Relaxed structures: amorphous Ge49Se30S21

A learned potential made each cell by melting and quenching, and DFT then relaxed it at 0 K.

A cell of the glass, with its volume free (49 Ge, 21 S and 30 Se atoms), relaxed in r2SCAN+rVV10:
100
Lattice="13.7503 0 0 0 13.7503 0 0 0 13.7503" pbc="T T T"
Ge 5.02 1.12 0.035
Ge 12.509 9.76 0.177
Se 3.446 6.085 0.345
Ge 10.403 13.022 0.338
Se 13.582 5.731 0.447
Ge 10.35 3.929 0.465
S 1.072 9.096 0.516
Se 11.834 2.199 1.096
Se 4.508 11.219 1.106
S 0.431 13.496 1.145
Ge 10.429 7.552 1.222
Ge 12.536 11.99 1.328
Ge 2.611 3.85 1.357
Se 5.284 3.136 1.498
Ge 4.189 13.431 1.883
Ge 0.327 7.461 2.013
Se 9.84 5.323 2.238
S 9.107 13.476 2.161
S 8.847 9.041 2.319
Se 5.746 7.216 2.806
Ge 10.628 1.184 2.946
Ge 1.906 13.322 2.874
Se 12.077 8.156 3.021
Ge 6.11 11.287 3.012
Se 12.056 11.568 3.703
Ge 1.808 6.751 3.848
Se 5.576 13.612 3.833
S 0.07 3.098 3.943
Ge 7.676 8.064 3.914
Se 1.731 11.166 3.917
Se 9.176 2.68 4.114
Ge 3.953 7.939 4.241
Ge 4.024 10.459 4.356
Ge 9.392 11.212 4.414
Ge 12.189 0.059 4.489
Ge 0.692 1.001 4.526
Ge 1.829 4.343 4.785
Se 5.85 3.969 5.011
Se 9.08 6.646 5.177
S 7.066 9.727 5.39
Ge 7.512 1.254 5.526
Se 0.705 8.214 5.467
S 10.721 10.062 6.106
S 8.973 13.134 6.137
Ge 10.711 3.091 6.218
S 4.256 7.108 6.32
Ge 10.913 0.509 6.524
Ge 3.809 3.797 6.509
Ge 12.733 6.597 6.568
Se 3.795 1.308 6.653
S 3.504 10.491 6.774
Ge 1.472 1.087 6.866
S 0.884 5.093 6.872
Ge 6.958 4.429 6.999
Ge 7.948 6.643 7.275
Ge 2.464 8.264 7.304
Se 8.615 2.783 7.542
Ge 7.287 9.055 7.534
Se 13.561 11.291 7.477
Ge 9.662 9.767 7.988
Ge 0.495 3.129 8.06
Ge 11.948 12.823 8.295
Ge 5.085 9.995 8.367
Ge 1.194 12.971 8.51
Se 5.566 3.609 8.724
Se 9.732 5.904 8.692
S 12.216 3.481 8.938
Se 13.115 7.609 8.853
Ge 10.833 7.956 9.183
Se 9.938 11.746 9.46
Se 5.207 12.045 9.576
Se 2.194 3.05 9.706
S 13.249 0.03 9.845
Se 3.243 6.418 9.826
Ge 3.964 8.73 10.201
Ge 2.869 12.012 10.181
Ge 5.509 5.432 10.283
S 2.097 9.9 10.536
Se 9.521 1.466 10.574
Ge 7.007 7.444 11.128
Ge 12.295 2.648 11.167
Ge 8.646 3.791 11.28
Se 10.307 8.328 11.461
Ge 10.761 10.641 11.547
Ge 0.926 3.853 11.617
Ge 3.54 1.294 11.745
S 5.098 3.801 11.799
Ge 1.993 6.095 12.041
S 5.202 8.641 12.016
S 12.85 11.139 11.959
Se 10.966 4.779 12.052
S 2.503 12.96 12.136
Ge 0.084 7.691 12.493
Ge 8.942 0.821 12.768
Se 6.839 13.462 12.989
S 1.97 2.504 13.232
S 9.366 11.147 13.206
Se 7.48 6.277 13.277
S 8.376 2.884 13.62
Ge 5.541 4.94 13.626

A cell of the glass, with its volume free (49 Ge, 21 S and 30 Se atoms), relaxed in r2SCAN+rVV10:
100
Lattice="13.6188 0 0 0 13.6188 0 0 0 13.6188" pbc="T T T"
S 8.962 8.769 0.235
Ge 4.822 11.204 0.199
Ge 8.08 6.65 0.319
Se 3.461 1.61 0.507
S 11.779 3.391 0.562
Ge 5.391 0.055 0.846
Se 1.299 12.111 0.874
Ge 4.213 3.888 0.993
Se 5.696 7.371 1.15
Ge 12.27 11.74 1.086
Ge 10.821 1.421 1.174
Ge 0.288 2.347 1.158
Se 11.969 6.934 1.218
Ge 8.572 0.428 1.474
Se 9.198 11.762 1.48
Ge 1.696 7.86 1.686
Ge 13.003 9.111 1.972
Se 6.344 3.798 2.088
Ge 5.444 9.61 2.095
Ge 2.668 5.488 2.226
S 12.255 0.852 2.781
S 3.211 9.183 2.814
Ge 6.672 0.553 3.046
Se 0.71 4.173 3.041
Ge 1.632 10.975 3.142
Se 3.299 12.784 3.33
Ge 10.871 7.2 3.426
Se 8.556 6.838 3.559
Se 9.379 3.114 3.833
Ge 7.466 9.876 3.775
Se 11.723 9.31 4.02
S 3.792 2.201 4.061
Ge 5.13 3.992 4.171
Se 3.865 5.964 4.293
S 6.793 12.178 4.298
Ge 11.687 1.958 4.831
Ge 1.782 2.836 4.802
Ge 7.66 1.875 4.944
Se 11.733 5.647 4.934
S 0.726 0.895 5.046
Ge 4.624 12.22 5.165
Ge 9.294 5.18 5.427
S 10.73 13.52 5.44
S 4.006 10.19 5.796
Se 6.458 3.609 6.07
Ge 6.238 9.654 6.162
Se 1.469 7.808 6.502
Ge 9.063 0.709 6.603
Se 13.512 11.312 6.612
Se 9.342 9.028 6.802
Ge 1.903 4.022 6.955
Se 5.076 13.448 7.142
Ge 1.33 13.512 7.175
Ge 12.746 7.887 7.591
S 13.356 4.098 7.692
Se 5.108 5.953 7.724
Ge 2.754 6.197 7.73
S 9.643 2.536 7.811
Ge 6.463 11.572 7.803
Ge 1.818 10.108 8.003
Ge 5.993 8.122 8.106
S 12.983 0.883 8.15
Se 2.837 2.251 8.231
Ge 8.601 12.579 8.202
Ge 10.104 10.618 8.457
Ge 8.438 7.921 8.804
Ge 12.52 11.172 8.84
S 9.626 6.037 8.947
Ge 13.395 5.945 9.09
Ge 0.65 2.345 9.469
S 13.58 9.243 9.473
Se 4.271 9.011 9.56
Ge 8.446 2.226 9.686
Se 6.308 3.197 9.835
Se 2.02 6.033 9.959
Ge 5.462 11.089 10.06
Ge 12.264 13.384 10.139
S 8.318 0.013 10.151
S 9.147 9.525 10.242
Ge 2.124 11.772 10.455
S 4.176 12.829 10.602
S 12.397 5.412 11.069
Se 0.898 0.126 11.219
Ge 9.941 5.72 11.241
Se 9.646 3.138 11.482
S 7.188 6.612 11.542
Ge 12.775 3.117 11.727
Ge 2.855 2.758 11.755
Ge 6.848 4.155 12.061
Se 6.48 10.401 12.192
Ge 5.228 7.834 12.261
Se 4.31 4.814 12.392
Se 11.935 10.464 12.54
Ge 9.832 11.948 12.615
Ge 10.822 8.121 12.701
S 1.116 3.888 12.918
Ge 2.477 10.768 12.854
Se 1.988 8.379 12.963
Se 7.227 0.887 13.148
S 11.62 13.597 13.213

A cell of the glass, with its volume free (49 Ge, 21 S and 30 Se atoms), relaxed in r2SCAN+rVV10:
100
Lattice="13.5567 0 0 0 13.5567 0 0 0 13.5567" pbc="T T T"
S 13.553 10.618 0.031
Ge 8.609 2.128 0.13
Se 5.083 5.736 0.062
Se 11.913 0.441 0.716
Ge 5.8 13.553 0.65
Ge 6.045 9.949 0.769
Se 1.997 7.499 1.063
Se 10.053 10.027 1.099
Ge 3.359 0.103 1.207
Se 6.466 2.32 1.31
S 3.315 2.423 1.474
S 9.63 3.557 1.556
Se 3.851 10.741 1.614
Ge 7.545 6.142 1.681
Ge 11.62 2.599 1.813
Ge 0.148 3.844 1.812
Se 7.357 12.047 1.757
Ge 0.402 10.99 2.237
Se 9.759 6.773 2.746
Se 6.503 8.286 2.702
Ge 1.089 8.677 2.937
Ge 1.696 13.03 2.898
Ge 10.614 13.155 3.001
S 12.641 7.671 3.081
Ge 0.685 1.835 3.333
Ge 13.229 5.55 3.637
S 3.618 5.157 3.728
Ge 8.809 8.94 3.669
Se 12.088 11.32 3.692
Se 11.792 1.664 4.059
Ge 4.324 10.895 4.055
Se 6.906 4.877 4.242
Se 7.338 1.23 4.564
Ge 3.933 2.993 4.653
Ge 1.835 5.943 4.806
S 2.191 8.207 4.825
S 2.495 12.162 4.78
Ge 9.098 5.723 4.9
Ge 5.928 12.831 4.92
S 1.671 2.451 5.233
Ge 5.935 7.004 5.186
Ge 11.564 5.416 5.555
S 7.6 11.28 5.802
Ge 9.739 12.482 5.776
Ge 12.625 9.212 5.913
Se 8.286 7.65 6.07
Ge 7.822 1.687 6.847
S 11.739 3.536 6.812
Se 13.366 0.023 6.865
Ge 1.817 4.914 7.059
Se 12.167 7.055 7.127
Se 3.907 3.679 7.235
Ge 4.826 13.147 7.221
Se 8.218 3.986 7.349
Se 10.767 10.701 7.335
S 9.616 0.508 7.429
S 0.636 9.885 7.523
Ge 4.962 5.942 7.608
Ge 6.383 11.3 7.814
Se 5.509 9.052 7.958
Ge 12.952 11.61 8.118
Ge 13.448 3.886 8.33
Se 2.687 6.874 8.271
Se 6.102 1.242 8.395
Ge 2.663 12.576 8.532
Ge 0.068 1.445 8.822
Ge 10.144 3.386 8.774
Se 2.403 1.317 9.308
Ge 9.177 9.293 9.321
Se 7.968 11.588 9.6
Ge 3.434 9.613 9.729
Se 10.096 5.761 9.766
S 6.012 5.86 9.822
Ge 6.677 8.187 10.075
Ge 12.668 5.519 10.157
S 4.053 11.739 10.418
Se 13.32 11.863 10.396
Ge 1.685 6.163 10.651
Se 10.303 0.682 10.757
Ge 12.801 0.652 11.042
S 1.232 8.415 11.121
S 10.576 9.868 11.106
Se 4.211 2.851 11.328
Ge 4.224 6.298 11.349
S 4.786 8.567 11.527
Ge 6.22 11.409 11.533
S 12.567 3.76 11.739
S 7.904 3.452 11.908
S 6.492 0.118 12.091
Ge 9.887 5.112 12.204
Se 8.342 7.163 12.723
Se 2.066 0.09 12.761
Ge 10.286 8.524 12.847
Ge 2.351 2.474 12.946
Ge 5.798 3.631 12.861
Ge 0.821 4.528 12.927
Ge 9.872 0.074 12.96
S 12.022 7.127 13.182
Ge 0.369 8.436 13.172
Ge 8.648 11.422 13.173

A cell of the glass, with its volume free (49 Ge, 21 S and 30 Se atoms), relaxed in r2SCAN+rVV10:
100
Lattice="13.6829 0 0 0 13.6829 0 0 0 13.6829" pbc="T T T"
Ge 7.234 4.286 0.166
Ge 12.459 9.212 0.336
Ge 8.882 13.585 0.305
S 11.909 11.399 0.394
Ge 5.348 12.511 0.466
S 7.306 6.709 0.596
Se 6.73 0.788 0.738
Se 3.24 1.575 1.167
Se 2.289 10.361 1.208
Ge 1.357 3.231 1.332
Se 9.587 4.117 1.291
S 13.287 5.876 1.422
Ge 9.3 6.488 1.762
Se 8.879 10.26 2.085
Se 10.362 0.191 2.172
Se 2.87 4.939 2.33
Ge 3.8 11.995 2.346
Se 6.061 3.799 2.504
Ge 10.923 11.471 2.493
Ge 5.97 6.336 2.662
Ge 11.645 6.816 2.652
Ge 1.254 6.851 2.788
Se 12.666 8.96 2.772
Ge 12.937 2.724 2.938
Ge 3.351 8.699 2.852
Se 0.183 0.368 3.083
Se 5.613 10.475 3.101
Ge 2.692 0.649 3.545
Ge 8.28 3.857 3.638
Se 8.169 6.404 3.986
Ge 2.821 3.321 4.301
Se 5.863 0.513 4.491
Ge 9.32 1.015 4.605
S 11.662 5.991 4.727
Se 2.152 9.934 4.709
S 0.593 3.64 4.83
Ge 0.238 5.929 5.016
Ge 11.511 10.938 4.996
Ge 5.92 11.796 5.059
Se 9.577 9.297 5.169
Se 11.446 2.057 5.328
Ge 13.004 0.076 5.501
S 4.424 6.88 5.467
S 9.935 12.588 5.831
Ge 8.22 11.071 5.893
Se 6.359 4.023 6.13
Ge 4.058 4.762 6.052
Ge 3.71 11.206 6.133
Se 1.402 1.111 6.612
Ge 6.135 1.693 6.591
Ge 2.753 8.1 6.625
S 8.274 1.279 7.128
Ge 10.267 5.052 7.085
Ge 2.082 12.673 7.365
Ge 0.143 6.102 7.566
S 4.242 9.604 7.585
Se 12.869 8.252 7.879
Se 0.177 11.39 7.859
S 7.503 10.906 8.007
S 4.768 1.277 8.234
S 12.281 4.59 8.208
S 3.437 4.567 8.342
S 9.643 7.188 8.331
Ge 9.068 3.108 8.407
S 6.147 6.854 8.661
Ge 8.69 12.713 8.763
Ge 2.243 6.633 8.876
Se 10.881 1.655 9.154
Ge 1.771 10.204 9.42
Ge 5.407 4.934 9.541
Se 2.938 12.527 9.59
Ge 8.037 6.893 9.832
Ge 13.355 2.27 9.946
Ge 11.607 7.472 9.864
Ge 7.199 3.263 10.01
Se 11.187 9.983 10.373
Ge 5.489 1.417 10.567
Ge 5.19 11.433 10.608
Se 7.082 13.164 10.647
Ge 10.522 13.497 10.775
S 7.629 8.696 11.087
Se 8.479 4.974 11.238
Se 12.973 0.016 11.261
Se 2.268 2.106 11.343
Ge 2.28 5.844 11.387
Se 4.612 5.341 11.782
S 1.006 10.594 11.759
Ge 0.036 8.458 11.936
Ge 9.544 9.472 11.95
Se 12.554 3.724 11.954
S 4.006 12.738 12.352
Ge 3.086 9.67 12.533
S 9.839 1.397 12.551
Ge 1.241 3.886 12.591
Ge 1.929 0.268 13.029
S 1.999 7.479 13.015
Ge 12.246 1.488 13.221
Se 10.533 7.727 13.292
S 6.426 10.729 13.268
Ge 8.638 11.119 13.585

A cell of the glass, with its volume free (49 Ge, 21 S and 30 Se atoms), relaxed in r2SCAN+rVV10:
100
Lattice="13.5913 0 0 0 13.5913 0 0 0 13.5913" pbc="T T T"
Se 6.027 2.83 0.17
Se 8.078 7.148 0.165
Ge 11.462 1.798 0.282
Ge 4.449 4.751 0.371
Ge 12.654 6.306 0.639
Ge 6.825 9.322 0.588
Se 9.059 10.597 0.644
Ge 0.222 10.917 0.672
Se 5.933 12.908 0.84
Se 3.036 8.314 0.855
Se 12.88 3.757 1.22
Ge 2.677 10.675 1.205
Se 9.994 0.432 2.078
Ge 8.04 12.229 2.245
S 5.677 5.649 2.313
S 10.835 6.963 2.337
Se 12.099 11.014 2.369
Ge 4.511 11.805 2.505
Se 1.129 13.588 2.796
Se 8.724 3.904 2.928
Ge 13.006 7.896 2.913
Se 6.967 8.823 3.113
Se 3.889 2.166 3.221
S 0.607 5.792 3.466
Ge 12.945 3.744 3.717
Ge 9.035 1.685 3.824
Ge 10.818 5.21 3.828
Ge 4.864 7.485 3.8
Ge 0.27 11.645 3.84
Ge 3.286 13.462 3.879
Ge 6.549 4.492 4.018
S 1.763 10.013 3.984
S 7.023 0.852 4.269
Ge 6.016 10.821 4.267
Ge 1.971 3.072 4.69
Se 9.504 11.167 4.893
Ge 5.497 2.451 5.071
Se 12.279 8.547 5.363
Se 6.319 6.31 5.619
Ge 1.285 6.369 5.613
Se 10.451 1.466 5.836
S 9.862 5.619 5.803
S 4.51 9.84 5.773
Se 3.19 4.889 5.857
Ge 10.983 12.527 5.996
Ge 8.292 7.842 6.103
Ge 1.04 8.968 6.14
Se 13.299 12.213 6.078
Ge 7.364 12.309 6.127
Ge 2.931 12.811 6.339
Se 1.918 1.531 6.66
S 13.21 5.226 6.761
Ge 11.485 6.816 7.117
Ge 6.19 9.039 7.108
S 4.995 13.452 7.264
Ge 4.329 2.106 7.481
Ge 8.771 0.527 7.581
Se 7.095 3.31 8.022
Ge 12.745 2.936 8.064
Se 10.53 12.542 8.339
Ge 9.501 9.752 8.421
Se 7.224 10.877 8.401
S 8.322 7.291 8.48
Se 2.395 7.068 8.807
Ge 5.995 7.261 9.01
Se 10.586 4.027 9.125
Ge 2.226 12.276 9.056
Ge 8.834 2.278 9.391
Se 0.454 10.546 9.45
Se 3.997 10.539 9.411
Ge 5.969 4.737 9.576
S 0.787 3.757 9.7
S 13.013 0.999 9.948
Ge 2.247 9.116 10.082
Ge 0.832 5.964 10.22
S 12.573 7.164 10.239
S 4.17 3.709 10.575
S 5.448 0.213 10.822
Ge 12.139 12.555 10.824
Se 10.064 9.878 10.894
S 7.498 4.895 11.206
S 5.554 7.92 11.155
Ge 9.008 7.434 11.32
Ge 11.433 4.015 11.433
Ge 13.528 2.519 11.656
Ge 2.142 13.161 11.698
Ge 8.308 1.543 11.872
Ge 8.573 11.618 11.92
S 10.082 13.459 11.94
Ge 4.715 1.963 11.988
Ge 11.286 6.378 12.045
Ge 5.605 11.74 12.08
S 1.583 5.982 12.342
Ge 1.773 8.251 12.421
Ge 6.151 6.176 12.557
S 3.192 11.277 12.627
Se 13.157 9.188 12.805
S 2.82 1.371 12.988
Se 9.687 3.333 13.032
Se 13.584 12.989 13.014

A cell of the glass, with its volume free (49 Ge, 21 S and 30 Se atoms), relaxed in r2SCAN+rVV10:
100
Lattice="13.5435 0 0 0 13.5435 0 0 0 13.5435" pbc="T T T"
Se 10.395 10.159 0.148
Ge 13.516 1.899 0.195
Ge 5.202 9.822 0.296
S 6.999 12.477 0.292
Se 3.759 7.776 0.514
Ge 8.515 8.739 0.506
Ge 4.837 13.367 0.65
Se 8.585 2.804 0.783
Se 9.037 6.465 0.839
Se 1.718 0.644 1.333
Ge 1.123 10.67 1.336
Ge 6.351 3.507 1.457
Se 13.381 8.596 1.798
S 12.843 11.974 1.765
Se 11.795 1.711 1.882
Ge 10.78 3.989 2.029
Ge 7.514 11.659 2.295
Ge 2.442 3.047 2.356
Se 5.967 1.351 2.545
S 7.75 9.448 2.497
Ge 11.407 10.215 2.64
Ge 3.849 11.325 2.559
Ge 4.304 7.383 2.753
Se 9.493 12.879 2.81
Se 2.767 5.668 3.237
Ge 0.17 0.248 3.32
S 6.375 6.895 3.53
Ge 6.619 4.674 3.616
Ge 12.608 5.424 3.799
S 5.876 11.909 3.877
Ge 4.127 1.997 3.964
S 0.758 3.058 4.044
Se 10.722 7.335 4.016
Se 3.52 9.256 4.077
Se 8.728 4.071 4.376
Se 2.245 12.338 4.438
Se 13.095 10.325 5.138
Ge 9.378 12.61 5.179
Se 5.182 3.705 5.392
S 0.347 6.717 5.401
Ge 5.645 9.934 5.394
S 11.591 4.162 5.597
Ge 3.318 5.434 5.616
Se 8.964 10.367 5.613
Ge 3.737 0.247 5.684
Se 7.725 0.732 5.676
Ge 12.214 8.18 5.673
S 11.439 13.373 5.843
Ge 9.741 5.778 5.924
Ge 1.541 3.703 6.096
Se 6.729 6.374 6.967
Ge 12.035 11.428 7.023
Ge 4.536 11.73 6.998
Se 2.282 1.566 7.148
Ge 4.252 7.584 7.138
Ge 10.344 1.936 7.21
Ge 13.052 4.601 7.427
Se 1.782 8.937 7.469
Se 11.324 8.108 7.841
Ge 7.316 0.49 8.01
Ge 9.952 10.222 8.034
S 12.467 2.268 8.293
S 0.433 12.295 8.395
S 9.355 4.128 8.478
Ge 2.489 10.959 8.472
Ge 7.098 4.642 8.596
S 3.429 5.963 8.684
Se 6.27 11.999 8.668
S 9.424 0.276 8.843
Ge 5.921 2.422 8.919
Ge 7.343 7.989 8.976
Ge 1.222 7.08 9.096
Ge 3.305 2.722 9.329
S 5.112 8.809 9.324
S 6.964 6.047 10.348
Ge 12.132 2.893 10.445
Se 11.203 10.905 10.494
Se 3.28 0.625 10.609
Ge 13.034 12.358 10.572
Ge 9.965 4.184 10.699
Se 10.541 6.505 10.728
Ge 4.409 6.992 10.664
Se 0.59 4.15 10.818
Ge 2.59 10.467 10.948
Ge 9.181 12.396 10.899
S 6.881 1.814 11.012
Se 1.92 8.198 11.27
Ge 12.322 0.868 11.793
S 4.068 3.71 12.142
S 4.376 11.153 12.076
S 1.029 11.65 12.072
Ge 4.809 1.54 12.186
Ge 7.831 3.769 12.156
Se 7.018 9.007 12.298
Se 10.167 0.355 12.556
Ge 5.698 5.097 13.029
Ge 11.062 6.678 13.046
Ge 12.442 8.822 12.984
Ge 0.651 4.35 13.323
S 11.776 4.533 13.432
